Relaxed structures: amorphous SiO2/HfO2 with an oxide layer of 50% B and 50% Sn

Each slab has the added oxide between SiO2 below and HfO2 above. Learned potentials melted, quenched and relaxed it. DFT then relaxed only its middle, for up to 12 steps.

A slab (B4Hf24O110Si24Sn4), relaxed in r2SCAN:
166
Lattice="10.5 0 0 0 10.5 0 0 0 29" pbc="T T F"
O 1.498 8.148 5.185
O 4.139 8.991 5.314
O 9.318 9.075 5.287
O 3.448 6.298 5.605
O 6.758 9.815 5.554
Si 2.994 7.885 5.788
Si 0.307 8.926 5.976
O 0.81 10.486 6.079
Si 5.265 9.789 6.24
Si 8.231 9.89 6.213
O 5.073 0.924 6.415
O 8.931 0.849 6.604
O 4.364 3.748 6.645
O 0.397 2.699 6.857
Si 3.603 5.219 6.865
Si 0.012 1.104 6.967
Si 4.455 2.186 7.252
O 2.082 4.79 7.296
O 2.825 8.132 7.395
O 10.45 8.149 7.394
O 2.952 1.601 7.45
O 5.263 8.869 7.618
O 8.076 9.159 7.646
Si 1.056 3.74 7.966
O 4.382 6.175 7.973
O 8.307 6.559 8.065
Si 9.045 8.014 8.224
Si 4.171 7.804 8.254
O 0.596 0.721 8.465
O 5.297 2.321 8.651
Si 2.056 1.378 8.783
O 6.665 4.502 8.766
O 10.365 4.466 8.772
O 1.804 2.928 9.187
Si 7.547 5.799 9.274
Si 5.993 3.277 9.79
O 3.901 8.218 9.763
O 9.37 8.217 9.759
O 2.745 0.459 9.863
O 6.662 6.997 9.989
Si 10.259 5.039 10.267
O 8.675 5.402 10.388
O 0.777 6.304 10.425
O 7.012 2.426 10.803
O 4.856 3.822 10.86
Si 9.454 8.761 11.23
O 9.56 10.332 11.221
O 0.238 4.037 11.415
Si 3.811 8.399 11.359
Si 2.576 0.611 11.468
Si 6.631 7.488 11.537
B 10.187 0.942 11.704
O 1.054 1.002 11.866
O 3.629 1.721 11.884
Si 1.256 6.93 11.851
O 2.834 7.221 11.853
O 5.354 8.409 11.85
O 9.373 1.967 11.985
O 8.042 8.308 11.992
O 3.097 9.695 11.99
O 0.21 8.173 12.059
Si 4.02 3.25 12.164
Si 7.848 2.422 12.271
O 2.658 4.051 12.439
O 6.463 6.168 12.41
O 7.892 3.97 12.642
Si 1.09 4.313 12.775
O 1.026 5.918 13.073
Si 7.468 5.317 13.345
O 4.918 3.226 13.527
O 8.852 6.162 13.489
O 7.407 1.646 13.659
O 0.384 3.547 13.961
Sn 8.796 7.917 14.289
O 10.258 9.162 14.529
B 4.901 2.368 14.604
O 7.029 8.718 14.625
O 4.153 1.239 14.66
O 6.707 5.151 14.737
O 2.515 9.055 14.963
Si 1.02 9.143 15.547
Sn 7.702 2.059 15.641
B 6.168 8.395 15.624
O 5.713 2.639 15.726
O 9.656 1.4 15.786
Sn 0.172 3.308 15.884
O 8.712 3.849 15.96
Hf 3.54 10.443 15.987
O 2.008 2.727 16.113
O 8.904 7.115 16.105
O 5.224 9.302 16.064
O 1.167 0.136 16.245
Sn 7.558 5.591 16.427
O 6.156 7.22 16.381
O 0.785 8.117 16.787
B 10.424 0.706 16.864
O 7.106 1.394 17.485
O 3.757 1.335 17.625
O 0.614 4.356 17.644
O 9.759 10.146 17.615
O 6.671 4.279 17.69
O 0.267 1.685 17.869
O 3.645 6.788 17.933
O 3.503 9.303 17.915
Hf 5.442 2.638 17.994
O 3.802 3.918 17.994
Hf 9.127 8.172 17.961
Hf 2.113 2.73 18.108
Hf 5.291 8.066 18.149
O 7.202 9.027 18.077
O 8.047 6.39 18.288
Hf 1.961 7.805 18.466
O 10.492 7.076 18.911
Hf 7.275 0.141 19.365
Hf 3.824 5.333 19.425
Hf 3.674 0.132 19.49
Hf 10.475 0.388 19.547
O 5.492 1.232 19.502
Hf 7.151 5.105 19.527
Hf 0.305 5.167 19.468
O 5.587 6.485 19.459
O 1.997 1.239 19.61
O 8.813 1.313 19.831
O 2.091 6.332 19.816
O 1.922 3.886 19.893
O 5.498 3.875 19.912
O 8.992 4.292 19.932
O 1.9 9.207 19.897
O 5.321 9.212 19.879
O 9.055 9.217 19.881
O 0.214 5.121 21.581
O 3.714 5.117 21.584
O 7.196 5.12 21.585
O 0.213 10.371 21.586
O 3.698 10.364 21.58
O 7.218 10.366 21.585
O 0.208 2.598 21.783
O 3.707 2.588 21.767
O 7.202 2.594 21.773
O 0.213 7.844 21.773
O 3.711 7.84 21.775
O 7.214 7.844 21.783
Hf 1.961 3.711 22.064
Hf 5.453 3.713 22.068
Hf 8.955 3.709 22.066
Hf 1.962 8.961 22.066
Hf 5.461 8.955 22.064
Hf 8.964 8.963 22.072
Hf 0.209 1.125 23.169
Hf 3.705 1.124 23.162
Hf 7.205 1.127 23.164
Hf 0.213 6.377 23.163
Hf 3.71 6.373 23.168
Hf 7.209 6.373 23.17
O 1.962 5.084 23.535
O 5.455 5.081 23.546
O 8.958 5.083 23.532
O 1.957 10.333 23.541
O 5.455 10.333 23.528
O 8.963 10.335 23.543
O 1.962 2.275 23.592
O 5.452 2.273 23.592
O 8.951 2.274 23.591
O 1.96 7.525 23.594
O 5.459 7.523 23.595
O 8.965 7.523 23.595

A slab (B4Hf24O110Si24Sn4), relaxed in r2SCAN:
166
Lattice="10.5 0 0 0 10.5 0 0 0 29" pbc="T T F"
O 9.98 6.447 5.188
O 8.835 9.25 5.209
O 1.002 4.284 5.534
O 8.344 1.584 5.615
Si 9.176 7.733 5.826
O 8.813 4.104 5.929
O 4.013 0.08 5.989
O 3.7 4.014 5.951
Si 10.143 5.045 6.028
O 7.734 7.048 6.019
O 5.351 8.254 5.982
Si 8.335 0.041 6.138
O 2.123 1.965 6.055
O 6.27 3.27 6.2
Si 2.203 3.553 6.36
O 1.362 9.98 6.413
Si 7.845 2.907 6.451
O 6.756 10.362 6.477
Si 2.582 0.539 6.642
O 5.545 5.747 6.57
Si 5.262 9.753 6.606
Si 6.294 7.138 6.699
Si 5.084 4.227 6.768
O 10.095 8.07 7.123
O 9.394 0.018 7.393
Si 0.196 9.522 7.479
O 10.331 5.324 7.631
O 1.98 3.914 7.948
O 7.871 2.614 8.066
O 2.798 0.661 8.241
O 6.611 7.559 8.247
O 4.989 9.603 8.193
O 4.756 4.007 8.337
Si 0.583 4.335 8.677
O 10.26 2.956 8.85
O 0.914 9.46 8.927
Si 5.992 8.752 9.146
Si 8.776 2.715 9.386
Si 2.044 10.457 9.494
O 7.12 9.692 9.813
Si 4.673 4.244 9.922
O 8.406 1.388 10.211
O 0.778 4.999 10.161
O 8.616 4.029 10.341
O 3.864 5.581 10.346
O 5.086 8.128 10.293
O 1.282 1.042 10.398
O 6.161 4.388 10.479
O 3.037 9.673 10.462
O 5.658 1.167 10.748
Si 7.173 0.505 10.773
O 3.97 3.047 10.787
Si 4.059 8.794 11.327
Si 7.429 4.136 11.428
Si 4.529 1.849 11.73
Si 0.903 4.644 11.755
Si 1.489 1.54 11.902
O 1.088 3.071 11.942
Si 3.577 6.002 11.896
O 3.302 7.581 12.047
O 7.393 2.773 12.249
O 7.53 0.092 12.306
O 3.063 1.215 12.307
O 2.226 5.309 12.376
O 4.786 9.735 12.438
O 6.367 7.528 12.455
O 7.475 5.266 12.568
O 10.177 5.087 12.757
O 4.801 5.508 12.869
O 0.56 0.799 12.974
O 5.095 1.977 13.246
Si 6.28 6.124 13.182
Sn 6.608 9.181 13.401
Hf 7.141 1.919 13.971
B 10.261 4.845 14.117
Hf 4.096 0.206 14.295
O 9.019 1.532 14.419
O 8.079 8.371 14.444
Si 10.475 0.874 14.477
O 2.308 9.871 14.467
O 6.266 0.252 14.586
O 0.956 4.574 14.707
O 9.077 4.746 14.816
O 4.926 8.735 14.82
O 6.404 6.207 14.854
O 10.475 9.785 15.02
B 1.291 9.226 15.072
O 6.496 3.489 15.316
O 3.276 6.465 15.416
O 0.9 1.576 15.605
O 4.073 3.679 15.751
O 1.404 8.098 15.788
B 5.343 4.014 15.977
Sn 2.369 4.749 15.989
O 4.123 0.897 16.096
Hf 5.058 7.366 16.116
Sn 7.7 5.028 16.16
Sn 8.4 9.004 16.2
B 2.401 7.314 16.383
O 7.995 0.359 16.599
O 5.713 4.963 16.979
O 1.783 6.296 17.224
O 6.598 8.078 17.236
O 3.419 7.939 17.296
O 1.742 3.577 17.424
O 9.489 8.045 17.448
Hf 0.917 1.647 17.574
O 9.68 2.743 17.762
Hf 4.599 1.279 17.927
O 6.428 2.339 17.88
O 8.05 4.87 18.14
Hf 8.295 1.249 18.291
O 10.239 0.198 18.374
O 2.72 1.529 18.495
O 5.245 10.224 18.724
O 3.789 5.183 18.893
Hf 2.685 6.872 19.048
Hf 6.345 3.877 19.141
Hf 9.719 8.86 19.237
Hf 2.659 3.609 19.292
Hf 9.974 4.112 19.301
Hf 6.304 8.676 19.268
O 7.925 10.126 19.339
O 1.122 5.174 19.5
O 4.634 2.796 19.627
O 0.792 2.621 19.731
O 4.567 7.649 19.738
O 0.985 7.904 19.704
O 8.009 2.875 19.775
O 8.055 7.673 19.8
O 2.742 3.827 21.383
O 6.247 3.831 21.385
O 9.744 3.828 21.38
O 2.757 9.081 21.39
O 6.253 9.082 21.395
O 9.748 9.078 21.392
O 2.748 1.305 21.58
O 6.249 1.308 21.587
O 9.749 1.304 21.574
O 2.748 6.557 21.578
O 6.248 6.558 21.585
O 9.749 6.557 21.578
Hf 0.998 2.422 21.864
Hf 4.498 2.423 21.871
Hf 8 2.423 21.868
Hf 0.999 7.673 21.873
Hf 4.5 7.674 21.877
Hf 8 7.676 21.878
Hf 2.745 5.087 22.964
Hf 6.247 5.088 22.969
Hf 9.746 5.086 22.962
Hf 2.75 10.339 22.972
Hf 6.25 10.34 22.976
Hf 9.751 10.341 22.97
O 0.995 3.797 23.333
O 4.496 3.797 23.338
O 7.997 3.799 23.337
O 1.002 9.048 23.342
O 8.001 9.049 23.35
O 4.5 9.05 23.346
O 0.997 0.991 23.395
O 4.497 0.99 23.4
O 8.004 0.991 23.397
O 0.997 6.237 23.393
O 4.494 6.237 23.4
O 7.999 6.238 23.398

A slab (B4Hf24O110Si24Sn4), relaxed in r2SCAN:
166
Lattice="10.5 0 0 0 10.5 0 0 0 29" pbc="T T F"
O 6.786 10.088 5.199
O 1.712 0.873 5.328
O 9.535 0.22 5.405
O 4.285 0.281 5.393
O 4.627 8.132 5.459
O 4.343 5.45 5.706
O 7.779 2.079 5.759
O 3.583 2.873 5.751
O 2.183 6.984 5.774
Si 5.308 9.598 5.81
Si 8.001 0.454 5.937
Si 3.167 1.306 5.96
Si 0.483 0.132 6.139
O 9.868 6.897 6.084
Si 3.774 6.914 6.17
O 8.024 4.979 6.35
O 0.832 9.074 6.413
Si 4.42 4.039 6.534
Si 0.841 7.464 6.562
Si 7.532 3.424 6.683
O 5.934 3.531 6.741
Si 8.569 6.41 6.973
O 7.524 7.674 7.215
O 5.565 9.463 7.407
O 7.997 10.326 7.467
O 0.487 0.898 7.586
O 3.092 1.121 7.566
O 3.866 6.94 7.815
O 8.294 2.97 8.034
O 3.903 4.361 8.048
Si 7.041 9.083 7.969
O 1.005 6.893 8.086
Si 1.804 0.98 8.531
O 9.058 6.115 8.483
O 0.106 4.179 8.775
Si 3.947 5.738 8.921
Si 0.068 5.819 8.966
Si 9.333 3.217 9.262
O 2.01 10.15 9.441
O 1.87 2.25 9.537
O 6.933 8.939 9.547
O 5.335 5.994 9.724
O 9.623 1.697 9.787
O 2.8 5.696 10.072
O 4.346 9.381 10.348
O 8.811 3.989 10.595
O 0.219 6.115 10.558
Si 5.898 9.201 10.768
Si 2.926 9.991 10.778
Si 2.093 2.231 11.146
Si 9.864 1.165 11.302
O 6.657 2.779 11.288
Si 5.717 6.272 11.287
O 10.328 10.117 11.378
O 6.38 0.039 11.467
O 3.07 0.971 11.463
O 2.818 3.589 11.641
Si 3.049 5.17 11.587
O 7.034 5.478 11.645
O 5.944 7.828 11.633
Si 7.663 3.997 11.746
O 0.635 2.04 11.831
O 2.167 9.045 11.858
Si 6.923 1.402 12.138
O 4.461 5.667 12.145
Si 0.284 6.283 12.136
O 8.551 1.265 12.21
O 10.482 7.778 12.53
Si 0.656 9.238 12.451
O 1.921 5.88 12.597
O 10.079 5.364 13.209
O 8.075 3.751 13.271
O 6.223 1.573 13.529
O 0.544 9.839 13.943
O 1.334 3.164 13.973
Sn 1.302 5.016 14.496
O 4.127 0.082 14.908
B 0.708 2.382 14.874
Sn 5.072 1.751 15.05
Sn 8.655 4.257 15.08
O 9.814 2.528 15.214
O 3.974 3.389 15.156
B 0.865 9.306 15.193
O 1.944 8.481 15.373
O 1.353 1.512 15.665
O 6.964 4.842 15.788
O 10.366 5.159 15.833
O 2.401 4.821 16.2
Hf 3.742 9.192 16.217
O 6.507 1.838 16.298
B 3.329 3.752 16.308
O 0.074 9.634 16.284
O 5.016 7.814 16.711
Sn 10.287 1.228 16.852
O 3.468 3.209 17.526
O 8.791 4.325 17.645
O 2.56 9.736 17.717
O 5.008 10.264 17.727
Hf 6.793 4.984 17.818
O 10.12 6.903 17.832
O 8.676 1.654 17.942
Hf 0.663 5.216 17.922
O 2.06 6.784 18.008
O 7.417 6.895 17.97
O 7.563 10.005 18.05
Hf 6.397 1.291 18.193
Hf 0.899 8.548 18.211
Hf 6.224 8.49 18.243
O 0.54 2.7 18.268
O 0.35 0.233 18.531
O 6.061 3.281 18.557
O 4.919 5.469 18.853
B 0.777 1.547 19.296
Hf 4.13 3.485 19.394
Hf 3.585 10.275 19.42
Hf 9.059 3.262 19.461
Hf 3.453 6.732 19.474
Hf 8.821 6.813 19.482
O 4.697 1.478 19.55
O 10.25 5.03 19.645
O 4.685 8.449 19.558
O 9.952 8.618 19.605
Hf 8.94 10.431 19.552
O 2.083 1.39 19.823
O 2.545 4.905 19.843
O 7.655 5.001 19.852
O 2.159 8.555 19.915
O 7.526 1.494 19.983
O 7.467 8.42 19.992
O 10.168 1.633 20.207
O 3.439 3.265 21.577
O 8.69 3.261 21.573
O 3.44 6.763 21.576
O 8.689 6.76 21.574
O 3.439 10.262 21.576
O 8.689 10.259 21.574
O 0.911 3.261 21.772
O 6.162 3.26 21.771
O 0.912 6.762 21.771
O 6.16 6.76 21.769
O 0.911 10.262 21.772
O 6.16 10.261 21.769
Hf 2.024 1.512 22.06
Hf 7.274 1.51 22.056
Hf 2.024 5.013 22.06
Hf 7.275 5.01 22.056
Hf 2.025 8.512 22.059
Hf 7.274 8.511 22.057
Hf 4.689 3.26 23.161
Hf 9.937 3.26 23.16
Hf 4.688 6.76 23.16
Hf 9.937 6.76 23.159
Hf 4.688 10.26 23.161
Hf 9.938 10.259 23.16
O 3.39 1.514 23.534
O 8.639 1.513 23.531
O 3.39 5.017 23.536
O 8.64 5.012 23.532
O 3.391 8.513 23.535
O 8.64 8.511 23.532
O 0.582 1.51 23.584
O 5.832 1.51 23.582
O 0.581 5.011 23.582
O 5.832 5.009 23.582
O 0.582 8.511 23.584
O 5.833 8.51 23.58

A slab (B4Hf24O110Si24Sn4), relaxed in r2SCAN:
166
Lattice="10.5 0 0 0 10.5 0 0 0 29" pbc="T T F"
O 10.209 9.089 5.311
O 7.659 10.104 5.301
O 9.969 1.146 5.398
O 5.818 1.536 5.416
O 5.078 9.391 5.376
O 4.571 6.675 5.492
O 2.568 8.235 5.511
O 1.618 2.688 5.661
Si 9.177 10.267 5.831
Si 6.171 0 5.877
O 4.926 4.071 5.863
O 2.42 5.132 5.902
Si 4.148 8.184 5.965
Si 1.2 8.951 6.025
O 1.77 10.483 6.037
O 7.561 3.459 6.051
Si 0.911 1.338 6.167
Si 6.017 2.934 6.255
Si 4.015 5.354 6.28
Si 1.333 4.062 6.496
O 10.188 4.301 6.503
Si 8.727 3.839 7.14
O 0.701 8.116 7.329
O 6.209 0.022 7.507
O 9.097 10.41 7.471
O 4.386 8.223 7.588
O 0.667 1.459 7.767
O 5.759 2.565 7.826
O 4.184 5.686 7.889
O 1.819 3.884 8.018
O 8.077 5.046 8.001
O 8.884 2.545 8.113
Si 9.695 1.157 8.357
Si 5.887 1.155 8.617
Si 4.749 7.035 8.648
O 6.361 6.863 8.858
Si 0.97 7.788 8.864
O 1.612 6.291 9.008
Si 7.158 5.496 9.26
Si 1.953 4.736 9.369
O 4.554 0.92 9.558
O 5.967 4.468 9.57
O 7.071 1.126 9.713
O 1.98 8.757 9.656
O 10.093 7.859 9.756
O 9.64 0.763 9.893
O 3.352 4.443 10.138
O 4.187 7.473 10.085
O 0.752 4.149 10.271
Si 8.2 0.454 10.614
O 8.052 5.533 10.61
Si 4.868 4.26 10.722
O 8.099 9.348 10.681
Si 2.916 8.176 10.843
Si 9.409 8.474 11.098
Si 4.523 1.324 11.154
O 5.192 2.784 11.272
O 3.044 1.613 11.831
Si 0.461 3.892 11.816
O 3.237 9.427 11.781
O 5.139 5.319 11.905
O 2.446 6.984 11.872
O 10.427 9.421 11.944
O 10.2 2.498 12.01
O 5.329 0.227 12.057
O 8.317 1.103 12.089
Si 8.601 5.804 12.103
O 8.882 7.386 12.163
O 10.052 5.088 12.354
B 9.547 1.463 12.562
O 1.851 3.851 12.642
Si 4.387 9.678 12.932
Sn 4.028 6.48 12.962
Si 2.637 2.517 13.108
O 4.962 8.177 13.275
B 10.483 9.84 13.253
O 7.802 5.258 13.403
O 10.134 0.664 13.539
O 3.975 3.139 13.908
O 3.878 10.437 14.224
O 1.946 1.765 14.344
O 0.374 9.103 14.289
O 3.674 5.494 14.608
O 10.157 3.075 14.792
Sn 9.084 4.683 14.83
B 3.649 4.166 14.858
O 10.415 6.054 15.09
Hf 3.767 1.409 15.59
O 5.698 1.103 15.807
Hf 0.315 1.553 15.788
Hf 10.401 7.863 15.754
O 3.288 3.606 16.038
O 9.054 0.75 16.351
O 8.056 4.136 16.354
O 8.575 8.038 16.358
O 2.142 0.486 16.491
Sn 7.182 0.621 16.945
O 1.23 8.134 17.111
O 0.838 2.471 17.587
O 6.42 9.376 17.753
O 3.819 1.982 17.854
O 1.298 5.445 17.899
O 3.775 5.686 17.949
O 6.519 5.862 17.992
O 6.834 2.256 18.114
Hf 2.686 3.948 18.075
Hf 7.78 7.659 18.127
O 3.602 9.074 18.151
Hf 7.815 4.294 18.272
Hf 2.529 7.269 18.344
Sn 2.766 0.325 18.408
O 9.024 6.119 18.575
O 8.708 9.082 19.135
O 9.133 0.87 19.382
O 9.412 3.779 19.403
Hf 0.093 2.133 19.509
Hf 5.333 2.243 19.509
Hf 0.168 5.503 19.535
Hf 5.198 5.722 19.522
O 4.138 3.849 19.554
Hf 5.258 9.097 19.551
B 8.319 10.297 19.557
O 4.388 0.439 19.774
O 4.106 7.39 19.825
O 1.511 0.644 19.852
O 1.477 3.818 19.914
O 1.368 7.146 19.938
O 6.619 7.479 19.945
O 6.994 0.106 19.99
O 6.612 3.991 19.968
O 0.262 2.134 21.638
O 5.513 2.136 21.642
O 0.268 5.637 21.64
O 5.516 5.634 21.641
O 0.265 9.138 21.641
O 5.516 9.137 21.642
O 2.791 2.136 21.84
O 8.041 2.135 21.837
O 2.795 5.634 21.838
O 8.044 5.635 21.835
O 2.794 9.136 21.838
O 8.043 9.136 21.845
Hf 1.68 0.384 22.123
Hf 6.93 0.385 22.127
Hf 1.681 3.885 22.125
Hf 6.93 3.885 22.124
Hf 1.682 7.385 22.124
Hf 6.931 7.385 22.126
Hf 4.266 2.135 23.229
Hf 9.517 2.134 23.225
Hf 4.268 5.633 23.228
Hf 9.517 5.634 23.226
Hf 4.268 9.135 23.227
Hf 9.52 9.134 23.229
O 0.316 0.386 23.598
O 5.564 0.387 23.6
O 0.313 3.885 23.595
O 5.563 3.884 23.598
O 8.372 3.885 23.648
O 0.315 7.386 23.596
O 3.124 7.386 23.65
O 5.564 7.383 23.598
O 3.122 0.386 23.651
O 8.374 0.387 23.653
O 3.121 3.886 23.653
O 8.373 7.382 23.652

A slab (B4Hf24O110Si24Sn4), relaxed in r2SCAN:
166
Lattice="10.5 0 0 0 10.5 0 0 0 30" pbc="T T F"
O 7.376 3.233 5.429
O 6.539 0.26 5.837
Si 7.037 1.801 6.214
O 9.09 5.178 6.329
O 6.461 5.6 6.383
Si 7.638 4.477 6.47
O 8.537 1.467 6.742
O 4.227 7.091 6.843
O 10.352 9.984 6.798
O 6.605 8.215 6.901
O 0.634 2.072 7.022
O 5.668 2.308 6.954
O 10.481 7.232 7.057
Si 6.073 9.755 7.053
Si 5.798 6.813 7.212
O 4.453 9.65 7.19
Si 9.944 0.983 7.328
O 2.06 8.692 7.324
O 3.15 3.108 7.419
O 0.946 4.693 7.431
Si 10.15 5.696 7.454
Si 0.469 8.68 7.574
Si 3.575 8.362 7.66
Si 1.544 3.213 7.76
O 7.687 3.846 7.968
Si 4.573 2.698 8.08
O 6.627 10.364 8.469
O 5.784 6.479 8.819
O 9.738 0.863 8.929
O 9.519 5.755 8.948
O 4.537 1.378 9.036
O 5.279 3.87 8.994
O 3.736 7.984 9.249
O 0.088 8.867 9.156
O 1.504 2.949 9.348
Si 6.876 3.673 9.352
Si 5.978 0.838 9.601
O 6.976 2.119 9.844
Si 10.45 10.307 9.926
O 1.517 0.301 10.04
Si 4.82 7.029 10.009
O 7.495 4.724 10.396
Si 8.994 5.377 10.42
Si 1.819 1.831 10.492
O 3.96 5.972 10.903
O 5.756 0.097 10.991
O 5.825 7.766 11.047
O 9.95 4.266 11.072
O 9.583 10.389 11.303
O 3.179 1.968 11.376
O 9.035 6.672 11.352
O 0.701 2.051 11.608
Si 10.31 3.223 12.22
Si 3.529 6.296 12.458
O 2.473 7.512 12.473
Si 5.927 0.151 12.6
Si 9.042 0.691 12.649
O 9.052 2.339 12.71
Si 5.95 7.788 12.674
O 7.482 0.378 12.933
Si 3.32 1.418 12.919
Si 8.99 7.087 12.916
O 2.973 4.931 13.149
O 7.482 7.656 13.149
O 2.466 0.096 13.213
O 4.909 1.261 13.213
O 4.921 6.67 13.237
O 5.451 9.236 13.197
O 0.815 3.95 13.267
O 10.2 8.07 13.272
B 2.159 3.895 13.406
Hf 1.539 8.837 13.611
O 9.971 0.139 13.855
O 2.806 2.7 13.905
O 9.111 5.792 13.906
O 2.584 8.023 15.093
O 0.737 9.147 15.734
Sn 9.522 10.153 15.716
Sn 8.896 5.812 15.829
O 7.821 9.22 15.837
O 5.056 3.655 15.868
O 1.309 3.687 15.975
Sn 3.229 3.148 16.136
B 1.89 8.411 16.201
O 8.381 3.978 16.274
O 6.896 6.116 16.318
B 1.427 4.96 16.462
O 9.813 1.331 16.578
O 0.34 5.775 16.641
O 2.757 5.28 16.744
Hf 6.369 4.273 17.18
O 3.272 1.614 17.278
Hf 7.063 8.045 17.273
O 8.941 7.107 17.421
O 2.213 8.172 17.468
O 7.076 2.325 17.667
Hf 9.119 2.738 17.714
O 5.186 7.719 17.846
Sn 3.481 6.704 18.147
O 4.838 4.956 18.553
O 10.468 3.966 18.718
O 7.71 9.306 18.713
O 7.765 4.64 18.805
Hf 10.082 6.064 18.833
O 4.985 10.404 18.877
O 1.116 0.656 19.096
O 1.682 6.029 19.076
Hf 6.726 0.93 19.206
Hf 3.1 0.969 19.19
O 8.906 1.35 19.232
O 2.991 2.84 19.897
B 7.518 5.393 19.936
Si 10.314 0.943 20.035
O 5.616 2.352 19.974
O 8.362 6.484 20.013
O 3.395 7.721 20.032
O 10.432 7.831 19.957
Hf 1.268 3.825 20.443
Hf 4.751 4.036 20.425
Hf 4.939 9.041 20.468
Hf 8.292 8.584 20.558
O 6.466 7.861 20.749
O 6.555 5.06 20.849
Hf 1.573 7.16 20.816
O 0.171 2.276 20.872
O 0.147 5.47 20.95
O 3.373 10.415 20.939
O 6.783 10.375 20.947
O 3.037 5.147 21.044
O 9.882 10.201 20.956
O 1.445 3.813 22.622
O 4.939 3.814 22.621
O 8.442 3.819 22.616
O 1.44 9.065 22.619
O 4.948 9.066 22.617
O 8.439 9.067 22.62
O 1.441 1.089 22.819
O 4.945 1.09 22.813
O 8.443 1.095 22.804
O 1.445 6.339 22.815
O 4.942 6.341 22.811
O 8.442 6.342 22.812
Hf 3.193 5.224 23.107
Hf 6.691 5.226 23.102
Hf 10.192 5.228 23.102
Hf 3.192 10.477 23.102
Hf 6.694 10.474 23.102
Hf 10.19 10.477 23.103
Hf 1.442 2.562 24.207
Hf 4.944 2.559 24.204
Hf 8.442 2.561 24.198
Hf 1.442 7.811 24.203
Hf 4.944 7.811 24.202
Hf 8.441 7.811 24.203
O 3.194 1.412 24.63
O 6.697 1.41 24.627
O 10.187 1.413 24.63
O 3.192 3.853 24.581
O 6.691 3.852 24.572
O 10.191 3.854 24.574
O 3.194 6.663 24.63
O 6.691 6.66 24.629
O 10.192 6.663 24.628
O 3.192 9.104 24.571
O 6.692 9.103 24.578
O 10.187 9.104 24.575
